Relaxed surfaces of GdNiAl2 (Cmcm)

Miller indices refer to the conventional cell with roughly a = 4.0 Å, b = 10.5 Å, c = 6.9 Å. A slab's termination, or an adsorbate's site, needn't be the most stable one. Unless it was free, the lattice is the bulk crystal's, which may come from another functional.

A (010) slab (8 Al, 4 Gd and 4 Ni atoms, net moment 28.7 μB), relaxed in RPBE:
16
Lattice="4.1014 0 0 0 6.9878 0 0 0 24.642" pbc="T T F"
Gd 0 5.241 7.909
Al 2.051 0.419 8.858
Al 2.051 3.075 8.858
Ni 0 1.747 9.378
Ni 2.051 5.241 10.053
Al 0 3.863 10.705
Al 0 6.619 10.705
Gd 2.051 1.747 11.762
Gd 2.051 5.241 12.879
Al 0 0.369 13.937
Al 0 3.125 13.937
Ni 2.051 1.747 14.589
Ni 0 5.241 15.264
Al 2.051 3.913 15.784
Al 2.051 6.568 15.784
Gd 0 1.747 16.733

A (010) slab with O added as an adsorbate (16 Al, 8 Gd, 8 Ni and 1 O atoms, net moment 57.6 μB), relaxed in RPBE with the first 18 atoms held:
33
Lattice="4.1014 6.9878 0 -4.1014 6.9878 0 0 0 24.642" pbc="T T F"
Gd 0 5.241 6.659
Gd 0 12.229 6.659
Al -2.051 7.407 7.608
Al 2.051 7.407 7.608
Al -2.051 10.062 7.608
Al 2.051 10.062 7.608
Ni 0 1.747 8.128
Ni 0 8.735 8.128
Ni -2.051 5.241 8.803
Ni 2.051 5.241 8.803
Al 0 3.863 9.455
Al 0 6.619 9.455
Al 0 10.85 9.455
Al 0 13.607 9.455
Gd -2.051 8.735 10.512
Gd 2.051 8.735 10.512
Gd -2.051 5.241 11.629
Gd 2.051 5.241 11.629
Al 0.001 0.372 12.732
Al -0.011 3.104 12.719
Al 0 7.36 12.732
Al 0.012 10.092 12.721
Ni -2.05 8.734 13.269
Ni 2.051 8.713 13.361
Ni -0.007 5.233 14.012
Ni 0.007 12.22 14.015
Al -2.05 3.853 14.54
Al 2.051 3.912 14.481
Al 2.051 6.569 14.542
Al -2.051 6.492 14.585
Gd 0.177 1.636 15.603
Gd -0.178 8.621 15.604
O -2.052 7.551 16.141
